Relaxed surfaces of CaSrSi2Li2Cu2S8 (P1)

Miller indices refer to the conventional cell with roughly a = 8.8 Å, b = 6.1 Å, c = 6.1 Å, alpha = 94.5°, beta = 89.8°, gamma = 89.7°. A slab's termination, or an adsorbate's site, needn't be the most stable one. Unless it was free, the lattice is the bulk crystal's, which may come from another functional.

A (010) slab (2 Ca, 4 Cu, 4 Li, 16 S, 4 Si and 2 Sr atoms), relaxed in r2SCAN with the first 16 atoms held:
32
Lattice="6.1192 0 0 0.0168 8.8213 0 0 0 25.5593" pbc="T T F"
S 5.736 4.56 10.74
Si 2.793 0.063 10.946
S 4.93 8.811 11.25
Sr 2.884 4.472 11.503
Li 5.776 2.261 11.642
Cu 5.807 6.716 11.707
S 1.953 1.785 11.799
S 1.934 7.152 11.755
S 4.811 2.723 13.839
S 4.845 6.183 13.76
Cu 2.55 2.236 14.012
Li 2.406 6.699 14.095
Ca 5.199 0.046 14.512
S 1.682 4.37 14.498
Si 5.68 4.465 14.728
S 1.996 0.164 14.894
S 5.576 6.2 7.656
S 5.425 2.605 7.87
Li 3.193 6.368 7.975
Cu 3.289 2.293 8.443
S 2.241 4.283 8.551
Si 0.105 4.431 8.647
Ca 5.815 8.812 8.621
S 2.567 0.131 8.795
S 5.301 4.519 16.869
Si 2.473 0.053 17.021
Cu 5.723 6.749 17.238
S 4.642 8.713 17.182
Sr 2.344 4.442 17.272
Li 5.687 1.978 17.663
S 1.704 7.128 17.913
S 1.877 1.748 18.122

A (110) slab (3 Ca, 6 Cu, 6 Li, 24 S, 6 Si and 3 Sr atoms), relaxed in r2SCAN with the first 20 atoms held:
48
Lattice="6.1192 0 0 0.5016 10.6834 0 0 0 30.4442" pbc="T T F"
S 6.237 10.592 12.158
Ca 5.7 4.735 12.704
Sr 3.385 10.086 12.736
S 2.498 4.615 13.085
Cu 3.051 6.822 13.535
S 5.312 7.321 13.668
Cu 5.807 1.135 14.177
S 1.934 1.467 14.464
Si 2.809 3.352 14.781
S 4.93 3.119 14.99
S 2.184 8.304 15.145
Si 6.182 8.251 15.388
S 5.346 10.215 15.566
Li 2.908 10.45 16.135
S 1.969 4.287 16.46
Li 5.793 4.768 16.601
S 5.753 7.173 17.162
Ca 5.216 1.316 17.708
Sr 2.9 6.668 17.74
S 2.013 1.196 18.089
S 3.515 8.22 8.042
S 5.6 0.032 8.65
Ca 0.759 8.133 8.567
S 2.608 5.036 8.866
Cu 3.948 10.18 9.069
Si 3.478 6.795 9.634
Cu 0.614 4.679 9.694
S 2.371 1.008 10.297
S 5.49 6.488 10.305
Si 0.241 0.965 10.381
Li 3.155 3.255 10.434
S 5.603 2.976 10.541
S 2.458 7.682 11.286
Li 6.34 8.23 11.787
Cu 2.517 3.384 18.501
S 4.773 3.894 18.731
Cu 5.836 8.275 19.218
S 1.999 8.747 19.48
S 5.076 10.371 19.831
Si 2.953 10.6 19.798
S 1.638 5.027 19.973
Si 5.665 4.826 20.428
S 4.931 6.757 20.797
Li 2.585 7.105 21.009
Li 5.717 1.14 21.348
S 1.857 0.588 21.719
Sr 2.561 3.276 21.95
S 5.529 3.524 22.149

A (1-10) slab (3 Ca, 6 Cu, 6 Li, 24 S, 6 Si and 3 Sr atoms), relaxed in r2SCAN with the first 20 atoms held:
48
Lattice="6.1192 0 0 -0.4679 10.7217 0 0 0 30.361" pbc="T T F"
S 5.719 0.318 12.009
Sr 2.867 0.676 12.689
Ca 5.199 6.004 12.686
S 1.996 6.317 12.935
S 4.828 3.364 13.583
Li 2.389 3.979 13.568
Li 5.291 9.653 14.053
S 1.468 9.349 14.451
Si 2.308 7.446 14.721
S 4.429 7.558 15.014
S 1.665 2.286 15.217
Si 5.663 2.494 15.353
S 4.794 0.554 15.604
Cu 2.533 0.251 16.022
S 1.432 6.474 16.368
Cu 5.305 6.088 16.575
S 5.234 3.763 16.995
Sr 2.382 4.121 17.675
Ca 4.714 9.448 17.672
S 1.512 9.761 17.921
S 2.933 2.603 8.037
S 5.219 10.51 8.507
Li 3.341 0.229 8.779
Ca 0.254 2.377 8.79
S 2.196 5.882 9.11
Li -0.124 6.268 9.298
Si 2.952 4.005 9.64
S 4.988 4.254 10.28
S 1.821 9.53 10.424
Si -0.293 9.738 10.372
S 4.934 7.834 10.721
Cu 2.637 7.389 10.842
S 1.933 3.049 11.278
Cu 5.794 2.58 11.682
Li 1.908 7.454 18.439
S 4.295 6.773 18.649
Li 5.359 2.465 19.328
S 1.589 2.077 19.605
Si 2.442 0.129 19.743
S 4.577 0.214 19.928
S 1.145 5.749 20.063
Si 5.14 5.957 20.433
Cu 2.329 3.903 20.668
S 4.481 4.06 21.031
Cu 5.191 9.379 21.097
S 1.206 9.987 21.511
S 4.911 7.348 22.085
Sr 1.943 7.398 22.203
